Relaxed structures: amorphous Al70B25Zr5 oxide

A learned potential made each cell by melting and quenching, and DFT then relaxed it at 0 K.

A cell of the glass, with its volume free (Al28B10O61Zr2), relaxed in r2SCAN+rVV10:
101
Lattice="10.1592 0 0 0 10.1592 0 0 0 10.1592" pbc="T T T"
O 3.01 9.808 0.108
O 7.99 2.237 0.319
Al 7.708 7.977 0.266
Al 1.145 3.586 0.43
O 8.245 9.636 0.541
O 4.814 8.411 0.633
O 5.064 1.505 0.721
O 5.569 5.823 0.677
Al 0.367 6.436 0.729
Al 3.874 4.978 0.826
O 1.265 7.926 1.012
B 3.741 9.086 1.025
O 0.611 0.122 1.448
O 2.934 1.81 1.499
O 2.244 4.514 1.493
O 0.154 2.68 1.602
B 5.985 6.595 1.807
O 7.275 7.159 1.765
B 4.296 1.576 1.853
O 6.727 3.59 2.033
Al 8.463 2.725 2.121
O 9.739 5.938 2.132
Al 9.056 10.022 2.051
Al 1.371 1.577 2.421
O 3.362 9.051 2.394
O 4.463 4.148 2.505
Al 1.456 8.915 2.567
O 5.122 6.79 2.788
O 8.125 1.091 2.888
B 5.723 3.777 2.988
O 9.358 8.613 2.981
O 4.711 1.477 3.125
Al 8.66 6.834 3.125
Al 2.735 4.14 3.184
Al 4.772 8.374 3.461
O 8.872 3.508 3.646
O 6.21 9.262 3.65
O 1.169 0.334 3.762
O 2.04 2.642 3.791
O 7.594 5.569 3.913
O 1.403 7.921 4.013
Al 7.143 0.36 4.304
O 5.911 3.492 4.328
B 8.258 4.453 4.312
O 2.69 5.325 4.342
Al 4.625 1.873 4.803
Al 10 8.622 4.795
Al 2.53 6.902 4.85
O 9.051 7.148 4.894
O 4.072 7.81 5.011
Al 1.781 1.437 5.122
O 8.715 10.08 5.199
O 3.389 0.747 5.527
O 6.079 1.177 5.579
B 9.233 1.014 5.84
O 8.32 4.454 5.786
O 4.141 3.307 5.926
Al 7.771 6.454 5.899
O 8.432 2.112 6.021
Al 5.734 4.156 6.056
O 6.022 5.839 6.117
O 0.361 1.118 6.219
O 6.938 8.01 6.314
Al 5.201 7.527 6.385
O 0.559 8.692 6.412
B 8.771 3.342 6.521
O 1.994 6.767 6.531
O 1.985 2.677 6.598
B 3.006 3.579 6.736
B 1.235 7.788 7.07
Al 3.687 0.182 7.211
O 5.086 9.293 7.231
Al 6.036 1.595 7.347
O 6.389 3.301 7.52
O 9.525 3.492 7.643
O 2.981 4.585 7.586
O 8.919 6.367 7.565
Al 6.871 8.996 7.773
Al 1.051 1.76 7.894
O 4.359 6.993 7.857
O 2.102 0.206 7.963
Al 2.8 6.212 8.146
O 8.679 8.738 8.143
O 4.422 1.508 8.159
O 7.142 0.584 8.255
B 8.984 7.472 8.399
O 1.389 7.669 8.47
Al 9.206 4.929 8.645
O 10.027 0.861 8.964
O 6.553 7.817 9.136
O 1.902 2.523 9.367
Al 8.369 0.816 9.499
O 7.729 4.845 9.508
Al 4.905 7.158 9.549
Zr 1.172 9.45 9.603
O 0.445 4.998 9.744
Al 3.655 2.013 9.762
O 9.207 7.186 9.792
O 4.39 3.692 9.884
O 3.291 6.245 9.886
Zr 6.438 3.571 10.051

A cell of the glass, with its volume free (Al28B10O61Zr2), relaxed in r2SCAN+rVV10:
101
Lattice="10.3527 0 0 0 10.3527 0 0 0 10.3527" pbc="T T T"
O 7.505 1.697 0.133
O 9.31 4.796 0.197
Al 1.39 7.597 0.219
O 10.164 2.172 0.511
Al 8.65 3.094 0.513
Al 7.176 0.005 0.605
Al 4.054 6.651 0.633
O 8.671 9.42 0.603
O 3.933 9.979 0.648
O 1.124 9.372 0.778
O 4.115 3.386 0.862
Al 2.439 0.008 1.421
O 5.222 7.703 1.437
B 0.497 1.512 1.519
O 1.822 1.592 1.495
O 2.556 7.202 1.627
O 0.046 7.329 1.569
B 4.837 3.99 1.83
O 4.781 5.388 1.844
Al 9.943 9.124 1.847
O 6.172 10.164 2.118
O 8.414 3.616 2.161
Zr 9.174 5.618 2.178
Al 4.64 9.119 2.24
O 10.138 0.649 2.346
O 0.948 4.897 2.305
O 7.422 6.324 2.484
O 5.619 3.302 2.723
Al 5.731 6.628 2.923
Al 1.391 6.716 2.945
O 3.142 9.872 2.974
O 7.694 1.187 3.214
Al 7.227 2.921 3.178
B 6.563 0.419 3.318
B 1.798 4.415 3.25
O 9.359 9.019 3.553
O 1.859 3.199 3.801
O 2.588 5.483 3.763
O 5.062 8.189 3.847
O 10.02 6.393 3.875
Al 9.44 0.464 4.066
O 1.675 7.966 4.362
O 5.869 0.349 4.456
Al 2.255 9.636 4.461
O 9.573 2.298 4.603
O 5.338 5.683 4.556
O 1.023 0.496 4.728
Al 9.016 7.615 4.721
O 7.405 3.512 4.811
Al 0.967 2.243 4.874
O 7.403 7.306 5.099
Al 5.186 9.313 5.208
Al 3.447 5.456 5.319
B 8.716 3.121 5.501
O 4.107 3.822 5.614
Al 5.971 4.22 5.594
O 8.65 10.323 5.589
O 3.524 9.705 5.744
Al 5.944 6.825 5.908
O 9.35 4.251 5.973
Al 1.27 7.378 6.002
O 1.755 5.676 6.201
B 8.059 0.781 6.431
O 9.904 7.351 6.352
O 1.247 2.949 6.53
O 8.256 2.157 6.607
B 4.309 2.848 6.574
O 4.071 6.567 6.586
Al 0.474 4.596 6.741
O 5.795 8.492 6.66
O 5.668 2.767 6.813
O 6.369 5.384 6.901
O 3.364 1.972 7.011
O 1.923 8.59 7.046
B 3.061 9.303 7.061
O 7.072 0.382 7.343
B 2.128 2.355 7.466
Al 9.428 6.967 8.045
Al 6.763 9.121 7.964
O 3.742 9.659 8.147
O 0.055 5.232 8.332
Al 3.704 6.08 8.293
O 8.257 8.349 8.304
Zr 6.997 2.209 8.432
O 3.636 4.319 8.393
O 9.611 0.463 8.661
O 1.652 2.081 8.679
Al 6.502 5.485 8.655
O 8.237 5.743 8.694
O 8.979 3.232 8.908
Al 10.335 1.929 9.107
B 9.274 4.785 9.128
O 5.021 1.698 9.157
O 6.268 3.895 9.345
O 5.183 6.416 9.319
O 0.13 7.814 9.252
Al 9.444 9.248 9.327
Al 4.556 0.041 9.445
Al 4.492 3.347 9.554
O 2.753 6.824 9.607
O 6.22 9.713 9.569

A cell of the glass, with its volume free (Al28B10O61Zr2), relaxed in r2SCAN+rVV10:
101
Lattice="10.2383 0 0 0 10.2383 0 0 0 10.2383" pbc="T T T"
O 7.879 3.398 0.13
Zr 7.352 7.111 0.201
O 0.916 9.784 0.271
Al 3.103 3.092 0.38
O 3.547 6.854 0.468
Al 4.127 8.647 0.503
B 7.91 0.65 0.612
O 4.778 0.353 0.663
O 1.476 2.25 0.667
O 9.159 1.168 0.858
O 5.861 8.377 0.871
O 6.097 5.413 1.045
Al 1.934 6.283 1.021
O 2.148 4.516 1.163
Al 7.432 4.356 1.5
O 2.801 9.101 1.526
B 1.619 9.728 1.52
O 4.14 2.419 1.633
O 8.498 5.818 1.642
O 7.306 0.457 1.84
B 4.599 1.157 1.795
Al 1.051 3.346 2.006
O 7.993 7.999 2.149
Al 8.429 1.896 2.481
O 9.583 3.326 2.502
O 1.048 0.092 2.588
O 1.281 6.679 2.554
O 7.022 3.107 2.701
B 8.286 6.751 2.658
Al 6.609 9.198 2.672
O 4.948 0.561 2.994
O 5.525 7.944 3.459
O 1.489 2.955 3.652
O 8.026 6.396 3.944
O 9.03 1.469 4.088
Al 1.93 7.084 4.058
Al 6.061 3.369 4.195
O 5.6 5.089 4.181
Al 1.63 10.225 4.218
Al 6.344 6.631 4.331
O 2.529 8.735 4.269
Al 10.081 2.913 4.355
O 7.332 9.579 4.366
O 4.188 3.15 4.596
O 3.563 6.58 4.598
Al 4.193 8.28 4.607
Al 4.615 1.036 4.7
O 2.831 1.042 4.908
Al 4.008 4.919 5.083
Al 8.747 0.073 5.215
O 6.145 1.846 5.221
Al 2.393 2.753 5.244
O 9.76 4.56 5.19
O 0.265 9.806 5.327
O 7.52 3.826 5.408
O 2.291 4.566 5.546
O 0.894 6.988 5.503
O 4.884 9.652 5.485
B 8.477 4.786 5.643
O 0.619 2.378 5.944
O 6.04 7.311 5.969
Al 6.566 9.069 5.982
Al 0.878 5.342 6.162
Al 0.74 8.498 6.451
O 8.34 9.056 6.549
Al 7.1 2.497 6.61
O 8.44 1.34 6.704
O 8.323 5.713 6.659
O 4.766 4.934 6.814
O 3.121 2.641 7.055
Al 5.146 6.599 7.34
O 3.655 7.461 7.344
O 2.117 9.223 7.312
Al 10.118 1.627 7.376
O 6.306 9.654 7.71
O 5.779 2.351 7.849
Al 4.46 3.556 7.896
B 8.174 5.219 7.939
O 0.835 5.389 7.923
O 0.164 7.693 7.938
B 3.202 8.63 7.852
O 7.902 3.814 7.99
B 2.635 1.953 8.136
Al 8.084 9.763 8.201
O 1.415 1.508 8.341
O 9.81 0.069 8.471
B 0.605 6.528 8.591
O 9.603 2.554 8.915
Zr 5.289 0.609 8.978
O 5.759 6.565 8.97
O 3.869 9.215 8.976
O 8.359 5.893 9.056
O 3.554 1.907 9.178
B 8.466 3.244 9.195
Al 0.026 8.719 9.42
O 4.061 4.264 9.496
O 7.318 0.623 9.618
O 8.488 8.562 9.582
Al 0.357 1.254 9.935
O 0.824 6.896 9.931
Al 4.778 5.713 10.197

A cell of the glass, with its volume free (Al28B10O61Zr2), relaxed in r2SCAN+rVV10:
101
Lattice="10.2352 0 0 0 10.2352 0 0 0 10.2352" pbc="T T T"
O 0.995 2.209 0.141
O 4.701 8.096 0.077
Al 3.08 9.081 0.241
Al 7.649 2.411 0.427
O 1.262 5.706 0.421
O 9.359 9.194 0.615
Zr 0.076 7.325 1.047
O 3.616 2.192 1.188
O 1.725 8.468 1.322
O 6.297 2.094 1.424
Al 4.89 0.879 1.511
O 9.009 2.842 1.51
O 3.769 5.946 1.51
O 8.226 6.857 1.469
Al 7.913 8.61 1.522
O 3.586 9.883 1.829
Al 0.709 2.426 1.877
B 3.477 3.186 2.125
Al 2.167 5.534 2.131
O 6.311 5.687 2.098
O 2.166 3.703 2.208
B 7.54 6.109 2.459
Al 1.968 9.723 2.588
O 1.1 0.949 2.668
O 0.633 6.123 2.765
B 8.795 3.127 2.865
O 4.511 3.6 2.878
O 7.177 9.233 2.947
O 9.593 8.277 3.038
Al 4.872 5.859 3.089
O 5.381 0.794 3.276
Al 5.978 2.527 3.302
O 10.093 3.295 3.377
O 7.666 3.103 3.52
O 8.135 5.933 3.648
O 4.897 7.709 3.598
O 3.1 5.959 3.832
Al 9.702 6.616 3.991
Al 5.632 9.341 3.951
O 1.941 8.724 4.198
Zr 8.598 9.267 4.531
Al 3.454 7.741 4.624
Al 0.643 3.873 4.8
O 5.371 5.114 4.817
O 5.771 2.706 5.114
O 2.446 3.75 5.075
O 3.055 1.381 5.153
O 4.176 9.496 5.179
O 8.33 0.972 5.261
O 10.229 5.335 5.319
O 0.256 10.056 5.253
B 2.227 2.402 5.399
Al 3.657 5.135 5.404
O 6.745 9.007 5.411
B 1.257 9.147 5.367
O 9.5 7.638 5.525
O 0.865 2.333 5.723
B 3.63 0.321 5.826
B 5.715 4.029 5.783
Al 7.175 2.113 6.137
O 3.348 6.779 6.126
Al 9.838 1.131 6.338
O 6.945 3.917 6.63
O 1.693 8.777 6.602
O 4.493 4.189 6.723
Al 9.972 6.415 6.689
Al 6.777 9.52 7.085
O 3.498 0.362 7.201
O 6.262 1.003 7.204
O 8.788 2.359 7.171
O 8.573 5.784 7.585
O 1.13 6.09 7.709
Al 2.621 7.1 7.711
O 8.39 9.405 7.724
Al 8.348 3.966 7.782
O 0.553 0.808 7.903
Al 1.989 9.917 8.06
O 5.552 9.076 8.266
Al 4.89 0.79 8.356
Al 4.109 4.139 8.45
O 9.956 3.856 8.719
O 3.614 5.993 8.689
O 4.368 2.385 8.85
O 2.422 3.738 8.933
B 8.397 6.388 8.853
O 2.376 8.367 8.913
Al 10.087 2.064 9.014
Al 1.12 4.907 9.092
O 7.422 3.744 9.427
O 7.151 6.113 9.404
O 9.415 7.043 9.371
Al 8.478 9.732 9.423
O 2.671 0.402 9.568
B 6.628 4.87 9.6
O 8.565 1.284 9.655
B 5.661 9.058 9.724
Al 2.761 2.167 9.812
O 5.303 4.759 9.808
O 5.219 0.201 10.08
Al 4.452 6.34 10.203
O 7.023 8.947 10.22

A cell of the glass, with its volume free (Al28B10O61Zr2), relaxed in r2SCAN+rVV10:
101
Lattice="10.4935 0 0 0 10.4935 0 0 0 10.4935" pbc="T T T"
Zr 5.084 0.33 0.124
Al 1.121 4.337 0.084
O 5.653 4.924 0.147
O 9.066 6.981 0.213
O 6.185 9.058 0.211
O 7.091 0.972 0.26
Al 7.787 8.257 0.528
Al 4.951 7.769 0.555
O 9.962 4.01 0.739
Al 10.146 2.279 0.868
B 6.66 5.529 0.929
Al 4.018 4.708 1.026
O 0.776 5.976 0.995
O 3.74 6.497 1.085
O 6.503 6.909 1.066
O 3.973 9.302 1.175
O 2.426 3.946 1.307
O 7.673 4.864 1.429
Al 9.328 5.533 1.45
Al 2.102 7.061 1.382
O 5.267 1.775 1.613
Al 7.11 1.654 1.986
O 8.904 1.699 2.041
O 8.281 8.728 2.187
O 0.787 2.323 2.36
B 1.979 3.273 2.566
O 4.721 4.429 2.687
Al 3.392 9.224 2.838
O 6.795 0.083 2.928
O 2.24 7.864 2.902
O 3.051 2.449 3.048
O 9.463 6.169 3.137
B 7.559 9.463 3.067
Al 4.885 2.639 3.271
O 6.739 2.665 3.425
Al 9.914 2.039 3.492
O 1.594 4.317 3.475
O 2.259 10.186 3.737
Al 8.897 7.659 3.88
O 4.804 8.958 3.91
B 4.65 4.922 4.017
O 10.195 8.815 4.145
O 9.302 3.523 4.23
Al 2.796 1.241 4.297
O 4.521 6.202 4.327
O 7.527 8.9 4.31
O 4.582 1.167 4.39
Al 1.409 8.338 4.462
Al 5.755 10.394 4.462
Zr 0.266 5.076 4.613
O 9.611 0.966 4.757
Al 7.674 3.229 4.803
O 4.779 3.856 4.911
O 0.91 6.779 5.126
Al 4.503 7.682 5.158
O 1.824 1.974 5.484
O 7.201 4.836 5.496
O 8.104 7.045 5.483
Al 10.058 10.007 5.466
O 2.921 8.271 5.631
B 8.132 5.74 5.939
O 1.134 9.559 6.145
O 6.442 10.357 6.07
O 6.924 2.472 6.205
Al 7.316 8.641 6.191
O 0.879 3.977 6.369
B 1.707 2.844 6.495
Al 5.721 3.807 6.508
O 5.55 8.038 6.475
O 9.252 5.382 6.627
B 2.277 8.981 6.636
O 8.925 9.465 6.669
Al 6.285 1.138 7.332
O 5.424 5.135 7.548
O 2.275 2.697 7.702
Al 10.284 4.462 7.686
O 5.085 2.475 7.756
O 2.705 9.028 7.907
O 9.356 3.061 8.088
O 7.356 8.192 8.071
Al 5.604 8.554 8.211
Al 8.929 8.909 8.323
O 7.827 1.119 8.419
O 5.438 10.35 8.56
B 8.878 2.027 8.703
Al 3.653 2.874 8.681
O 0.003 8.224 8.66
O 0.534 5.296 9.066
Al 4.871 5.553 9.073
Al 1.509 9.121 9.168
O 4.823 7.333 9.275
O 3.543 4.432 9.592
O 1.37 0.189 9.858
B 8.12 0.539 9.905
O 3.352 1.548 9.888
Al 0.203 6.907 9.915
O 8.552 9.672 9.915
B 1.941 1.395 9.96
O 9.275 1.501 9.95
O 1.133 2.494 10.193
O 1.666 7.94 10.423

A cell of the glass, with its volume free (Al28B10O61Zr2), relaxed in r2SCAN+rVV10:
101
Lattice="10.2211 0 0 0 10.2211 0 0 0 10.2211" pbc="T T T"
O 3.997 4.8 0.039
Al 0.764 6.571 0.078
B 6.357 1.408 0.152
O 9.527 3.9 0.498
O 0.335 10.152 0.622
B 2.33 1.497 0.833
O 5.307 1.354 0.952
O 9.311 7.599 1.083
O 1.126 2.178 1.156
Al 0.959 4.024 1.25
Al 8.065 3.237 1.337
B 0.134 1.154 1.432
O 9.04 1.63 1.435
O 5.406 6.242 1.431
O 5.218 9.002 1.355
O 2.758 0.598 1.792
O 0.548 5.777 1.764
Al 3.928 4.944 1.869
Al 9.91 9.085 1.904
O 7.828 4.961 1.99
Al 4.505 0.243 2.084
Al 4.444 7.627 2.237
O 3.024 6.484 2.254
O 2.45 3.947 2.45
Al 9.052 6.204 2.38
O 1.063 8.395 2.724
O 8.31 9.511 2.703
O 0.269 0.549 2.825
O 7.357 2.376 2.821
O 5.184 4.191 2.826
Al 6.383 5.682 3.034
Al 8.61 1.09 3.104
O 7.671 7.196 3.05
Al 1.48 6.734 3.182
O 3.625 8.984 3.218
Al 1.962 9.866 3.274
O 4.715 1.225 3.528
B 7.666 8.499 3.454
Al 6.133 3.101 3.849
B 2.195 3.53 3.815
O 5.231 7.02 3.775
O 10.038 6.316 3.937
O 0.866 3.175 3.979
O 6.926 4.659 4.477
O 7.183 8.913 4.631
B 5.134 0.778 4.739
O 3.102 3.571 4.814
O 2.264 7.03 4.815
O 8.8 1.469 4.855
O 1.975 10.065 4.986
Zr 4.147 8.027 5.126
O 6.144 1.668 5.167
Al 10.013 2.748 5.279
O 4.832 9.924 5.476
Al 9.709 5.971 5.609
O 9.244 4.249 5.789
Al 7.526 0.94 6.003
O 4.38 5.781 6.079
Al 7.501 4.745 6.208
O 8.106 6.544 6.186
B 1.894 7.092 6.174
Al 7.249 8.097 6.196
Al 1.955 0.635 6.482
O 0.54 1.764 6.577
O 6.111 3.722 6.589
O 0.746 6.587 6.624
Zr 4.076 3.714 6.697
O 5.64 7.617 6.723
O 2.855 7.756 6.934
O 7.712 9.631 6.917
O 3.24 1.72 6.959
B 5.148 6.323 7.055
O 7.66 1.742 7.558
B 0.091 2.071 7.899
O 1.792 9.878 7.974
O 7.851 4.437 8.144
O 2.906 4.491 8.102
Al 6.693 3.085 8.243
O 0.169 3.333 8.25
O 5.442 5.668 8.192
Al 8.166 0.235 8.479
O 5.024 2.609 8.462
O 9.844 0.993 8.632
Al 3.891 1.318 8.573
Al 2.959 8.52 8.597
O 4.306 9.84 8.766
Al 9.344 4.448 9.038
O 9.052 8.938 8.967
Al 0.482 9.602 9.145
O 9.56 6.187 9.267
B 2.902 4.702 9.41
O 4.147 7.603 9.59
O 1.464 8.04 9.612
O 6.798 0.221 9.698
Al 8.438 7.499 9.714
O 6.704 7.555 9.653
Al 5.256 6.263 9.838
Al 5.505 8.956 9.807
O 2.817 1.75 9.869
O 1.675 4.96 10.048
O 7.064 2.615 10.126
